Relaxed structures: GaAs0.25P0.75/AlAs0.5P0.5 on GaAs0.25P0.75(001)

Each layer is strained to the substrate's lattice, and an alloy is one quasirandom cell.

A superlattice of the two layers (Al24As20Ga24P28), relaxed in r2SCAN:
96
Lattice="7.7626 0 0 0 7.7626 0 0 0 33.3569" pbc="T T T"
Ga 3.884 3.926 0.709
Ga 3.916 7.716 0.656
Ga 7.726 7.76 0.7
Ga 7.76 3.886 0.756
P 1.957 3.896 2.081
P 5.806 3.893 2.08
P 5.805 7.75 2.061
As 1.955 7.752 2.075
Ga 5.769 1.938 3.404
Ga 1.994 1.984 3.445
Ga 5.818 5.823 3.442
Ga 1.943 5.783 3.482
P 3.891 1.946 4.828
As 7.754 1.944 4.809
P 3.889 5.817 4.808
P 7.754 5.816 4.804
Ga 3.889 3.895 6.17
Ga 7.753 3.931 6.199
Ga 3.882 7.749 6.163
Ga 7.762 7.711 6.192
P 1.945 3.904 7.526
P 5.815 3.905 7.526
P 1.946 7.738 7.527
P 5.815 7.737 7.527
Ga 1.94 1.939 8.833
Ga 5.821 1.946 8.822
Ga 1.947 5.822 8.918
Ga 5.814 5.813 8.909
As 3.888 1.947 10.266
As 7.754 1.948 10.265
P 3.888 5.815 10.265
P 7.754 5.815 10.264
Ga 3.925 7.711 11.639
Ga 7.715 7.717 11.644
Ga 3.882 3.933 11.67
Ga 7.76 3.927 11.676
P 1.945 3.907 13.021
P 5.816 3.903 13.021
As 1.943 7.743 13.023
P 5.816 7.74 13.038
Ga 1.975 1.987 14.377
Ga 5.788 1.952 14.351
Ga 1.942 5.781 14.438
Ga 5.819 5.809 14.412
P 3.885 1.957 15.753
As 7.759 1.956 15.78
P 3.884 5.806 15.777
P 7.759 5.804 15.777
Al 3.88 0.004 17.092
Al 3.857 3.879 17.14
Al 0.001 7.712 17.148
Al 0.028 3.93 17.196
P 1.96 3.896 18.552
As 5.806 3.895 18.589
As 5.804 7.749 18.571
As 1.959 7.75 18.569
Al 1.944 1.992 19.945
Al 5.821 1.937 20.005
Al 1.99 5.772 19.988
Al 5.772 5.824 20.047
As 0.02 1.956 21.423
As 3.863 1.954 21.426
As 0.018 5.808 21.417
P 3.862 5.807 21.425
Al 3.879 3.927 22.85
Al 3.833 7.716 22.805
Al 0.051 7.76 22.848
Al 0.003 3.885 22.893
P 1.955 3.896 24.228
P 5.808 3.897 24.227
P 1.957 7.748 24.23
As 5.809 7.749 24.227
Al 1.986 1.942 25.561
Al 5.776 1.989 25.607
Al 1.944 5.82 25.605
Al 5.82 5.777 25.651
As 0.017 1.954 26.986
P 3.864 1.956 26.985
P 0.018 5.807 26.983
P 3.865 5.809 26.985
Al 3.878 7.762 28.319
Al 0.056 3.929 28.407
Al 3.828 3.884 28.362
Al 0.003 7.714 28.364
P 1.957 3.898 29.806
As 5.809 3.897 29.767
As 1.956 7.748 29.797
As 5.807 7.747 29.79
Al 1.942 1.982 31.184
Al 5.822 1.954 31.202
Al 1.993 5.783 31.23
Al 5.771 5.808 31.248
As 0.001 1.96 32.639
As 3.881 1.957 32.636
As 0 5.805 32.634
P 3.882 5.803 32.641
